Relaxed structures from a DFT study of EtSH adsorbed on amorphous HfO2 with 6.7 F per nm²

They can include metastable forms and reference structures, such as a clean host or a free molecule. Learned potentials proposed many of the starting structures, and made any amorphous part.

A slab (C2F8H12Hf28O55S), relaxed in r2SCAN+rVV10 with the first 49 atoms held:
106
Lattice="11.0452 0 0 -0.3012 10.8186 0 0 0 34" pbc="T T F"
H 3.936 6.808 5
O 4.146 7.473 5.655
H 0.503 1.544 6.021
H 2.618 3.776 6.006
O 1.034 0.885 6.479
O 1.971 3.436 6.627
H 6.892 8.544 6.691
O 1.544 9.102 6.869
O 9.528 8.735 7.066
Hf 3.057 7.979 7.209
H 4.377 10.627 7.22
O 2.018 6.307 7.3
O 4.565 9.685 7.311
O 6.901 8.257 7.61
Hf -0.088 9.996 7.559
O 10.165 4.413 7.75
Hf 2.333 1.742 7.914
O 4.261 1.958 7.916
Hf 1.026 4.792 7.981
H 6.879 6.044 7.958
O 9.872 0.572 8.287
O 6.962 5.309 8.578
O 7.571 2.533 8.751
Hf 8.725 8.243 8.782
O 1.72 0.124 8.932
Hf 5.617 9.168 9.042
O 1.548 3.061 9.13
Hf 8.717 4.309 9.109
O 3.958 7.954 9.117
Hf 5.618 2.347 9.356
O 9.403 6.454 9.389
O 10.53 9.066 9.431
O 5.564 0.263 9.567
Hf 8.797 1.012 9.78
O 7.66 9.826 9.836
O 0.983 5.385 9.872
O 5.046 4.194 9.951
O 6.887 7.56 9.973
O 9.74 2.813 10.215
Hf 6.206 5.764 10.69
O 1.466 8.172 10.661
Hf 0.733 10.249 10.7
Hf -0.152 6.857 10.828
Hf 0.517 3.438 10.92
O 7.726 4.499 10.956
O 4.279 2.079 11.061
O 6.846 1.814 11.203
Hf 3.387 7.977 11.179
O 5.192 9.052 11.168
O 9.954 0.184 11.264
O 0.983 1.501 11.349
O 4.184 6.148 11.362
O 10.293 5.048 11.611
O 2.784 10.204 11.586
Hf 5.15 0.31 11.658
Hf 7.389 8.709 11.733
Hf 4.03 3.963 11.805
O 9.413 8.12 11.804
O 2.045 4.118 12.179
O 6.861 6.839 12.39
O 6.691 10.447 12.509
Hf 7.38 3.162 12.627
O 5.77 4.378 12.658
O 0.427 9.902 12.723
O 0.4 6.864 12.931
Hf 10.743 1.076 12.991
O -0.043 3.158 13.241
O 2.967 8.105 13.233
O 8.815 1.793 13.322
O 3.777 2.768 13.543
O 4.455 0.138 13.582
Hf 10.288 5.133 13.593
O 8.298 4.745 13.761
Hf 10.138 8.617 13.754
Hf 2.229 10.124 13.753
O 7.9 8.678 13.892
O 1.536 1.203 14.026
O 6.437 1.851 14.104
Hf 1.903 3.327 14.118
Hf 7.849 0.181 14.178
Hf 7.503 6.622 14.244
O 9.566 10.52 14.347
O 3.302 5.238 14.36
Hf 1.891 6.873 14.397
O 9.492 6.828 14.62
F 5.479 7.189 14.726
O 0.838 5.039 14.844
Hf 4.612 1.657 14.934
O 0.952 8.63 14.867
F 3.293 0.023 15.631
F 5.23 3.665 15.629
Hf 4.625 5.59 15.747
F 6.582 10.65 15.844
F 2.833 2.728 15.879
F 6.777 5.677 15.952
F 3.162 7.116 16.063
H 4.636 9.464 17.031
S 5.257 1.552 17.632
F 4.221 5.26 17.584
H 3.278 0.241 17.994
H 4.439 2.57 17.96
C 4.634 9.672 18.1
C 4.287 0.192 18.395
H 5.662 9.636 18.462
H 4.063 8.886 18.597
H 4.271 0.401 19.464

A slab (C2F8H12Hf28O55S), relaxed in r2SCAN+rVV10 with the first 49 atoms held:
106
Lattice="11.0452 0 0 -0.3012 10.8186 0 0 0 34" pbc="T T F"
H 3.936 6.808 5
O 4.146 7.473 5.655
H 0.503 1.544 6.021
H 2.618 3.776 6.006
O 1.034 0.885 6.479
O 1.971 3.436 6.627
H 6.892 8.544 6.691
O 1.544 9.102 6.869
O 9.528 8.735 7.066
Hf 3.057 7.979 7.209
H 4.377 10.627 7.22
O 2.018 6.307 7.3
O 4.565 9.685 7.311
O 6.901 8.257 7.61
Hf -0.088 9.996 7.559
O 10.165 4.413 7.75
Hf 2.333 1.742 7.914
O 4.261 1.958 7.916
Hf 1.026 4.792 7.981
H 6.879 6.044 7.958
O 9.872 0.572 8.287
O 6.962 5.309 8.578
O 7.571 2.533 8.751
Hf 8.725 8.243 8.782
O 1.72 0.124 8.932
Hf 5.617 9.168 9.042
O 1.548 3.061 9.13
Hf 8.717 4.309 9.109
O 3.958 7.954 9.117
Hf 5.618 2.347 9.356
O 9.403 6.454 9.389
O 10.53 9.066 9.431
O 5.564 0.263 9.567
Hf 8.797 1.012 9.78
O 7.66 9.826 9.836
O 0.983 5.385 9.872
O 5.046 4.194 9.951
O 6.887 7.56 9.973
O 9.74 2.813 10.215
Hf 6.206 5.764 10.69
O 1.466 8.172 10.661
Hf 0.733 10.249 10.7
Hf -0.152 6.857 10.828
Hf 0.517 3.438 10.92
O 7.726 4.499 10.956
O 4.279 2.079 11.061
O 6.846 1.814 11.203
Hf 3.387 7.977 11.179
O 5.192 9.052 11.168
O 9.954 0.184 11.264
O 0.984 1.502 11.35
O 4.185 6.148 11.363
O 10.293 5.047 11.611
O 2.786 10.203 11.585
Hf 5.147 0.309 11.656
Hf 7.389 8.71 11.733
Hf 4.031 3.963 11.805
O 9.414 8.122 11.802
O 2.045 4.119 12.178
O 6.864 6.839 12.387
O 6.689 10.447 12.511
Hf 7.379 3.162 12.627
O 5.77 4.378 12.659
O 0.428 9.904 12.724
O 0.399 6.863 12.93
Hf 10.744 1.076 12.991
O -0.043 3.158 13.24
O 2.965 8.106 13.232
O 8.814 1.792 13.322
O 3.777 2.772 13.543
O 4.452 0.144 13.581
Hf 10.287 5.133 13.592
O 8.299 4.744 13.76
Hf 10.138 8.618 13.754
Hf 2.23 10.123 13.757
O 7.9 8.678 13.89
O 1.536 1.204 14.03
O 6.438 1.852 14.116
Hf 1.903 3.329 14.116
Hf 7.848 0.18 14.179
Hf 7.504 6.621 14.241
O 9.565 10.52 14.347
O 3.298 5.239 14.362
Hf 1.889 6.874 14.396
O 9.492 6.828 14.619
F 5.48 7.187 14.715
O 0.835 5.038 14.844
Hf 4.608 1.658 14.937
O 0.948 8.63 14.866
F 3.299 0.011 15.634
F 5.208 3.669 15.649
Hf 4.624 5.599 15.746
F 2.838 2.725 15.879
F 6.775 5.676 15.948
F 6.591 10.634 15.851
F 3.161 7.126 16.053
H 2.375 1.055 17.641
S 5.378 1.456 17.594
F 4.221 5.305 17.59
H 5.184 0.139 17.777
H 3.788 3.067 18.235
C 2.783 1.18 18.641
C 4.005 2.076 18.634
H 3.02 0.192 19.042
H 2.017 1.626 19.279
H 4.421 2.201 19.634
